Relaxed crystal structures

ScH2 (Pnma), relaxed in r2SCAN:
{"group": "Pnma", "cell": {"a": 5.446, "b": 3.151, "c": 6.124}, "sites": [["Sc", "4c", 0.2532, 0.25, 0.1132], ["H", "4c", 0.3733, 0.25, 0.4287], ["H", "4c", 0.9603, 0.25, 0.6782]]}
